Relaxed structures from a DFT study of the aqueous cleavage of the Hf-O bond of Hf(OH)3-OTi(OH)3 (a cluster model of doped or mixed HfO2) by acid hydrolysis with H3O⁺; 3 further explicit waters, hydrolysis

They can include metastable forms and fragments. Learned potentials proposed many of the starting structures.

The reactants' complex (15 H, 1 Hf, 11 O and 1 Ti atoms, charge +1, singlet), relaxed in B3LYP-D4 in a continuum of water:
28
pbc="F F F"
O 0.422 3.444 0.519
Ti 0.005 1.742 1.031
O -1.313 1.729 2.331
O 1.547 0.835 1.625
O -0.547 0.753 -0.286
Hf -0.366 -1.088 -1.255
O -2.11 -1.589 -0.033
O -1.295 -0.572 -2.935
O 1.019 -1.544 0.51
O 1.558 -0.437 -2.13
O -0.136 -3.035 -1.621
O 3.276 0.699 -0.532
O -3.201 -0.152 1.818
H 0.365 3.794 -0.384
H -1.433 2.435 2.986
H 1.937 1 2.499
H -2.548 -1.012 0.682
H -1.445 -1.095 -3.734
H 1.755 -2.167 0.41
H 2.754 0.833 0.294
H 2.245 0.026 -1.543
H 1.523 0.042 -2.973
H 1.346 -0.77 1.042
H 0.107 -3.824 -1.122
H 3.541 1.588 -0.816
H -2.426 -2.5 0.061
H -2.575 0.579 2.055
H -4.005 0.288 1.502

The products' complex (15 H, 1 Hf, 11 O and 1 Ti atoms, charge +1, singlet), relaxed in B3LYP-D4 in a continuum of water:
28
pbc="F F F"
O -2.205 2.102 0.736
Ti -2.805 0.445 0.921
O -4.532 0.321 1.45
O -2.533 -0.34 -0.745
O -1.653 -0.407 2.088
Hf 1.582 0.967 -0.352
O 3.191 1.181 0.797
O 2.494 -0.865 -1.407
O 0.714 -0.677 0.888
O 2.22 2.075 -1.876
O -0.164 0.378 -1.67
O 0.359 2.293 0.615
O 1.223 -3.029 -0.392
H -1.189 2.24 0.683
H -5.145 1.059 1.603
H -2.854 -1.235 -0.945
H -1.915 -1.086 2.731
H 3.463 -0.924 -1.408
H 0.78 -1.605 0.558
H 0.683 2.793 1.378
H 2.01 2.123 -2.817
H -0.15 -0.59 1.378
H -0.31 0.879 -2.488
H -1.059 0.057 -1.353
H 2.151 -1.756 -1.143
H 3.411 0.809 1.661
H 0.537 -3.452 -0.934
H 1.697 -3.755 0.043
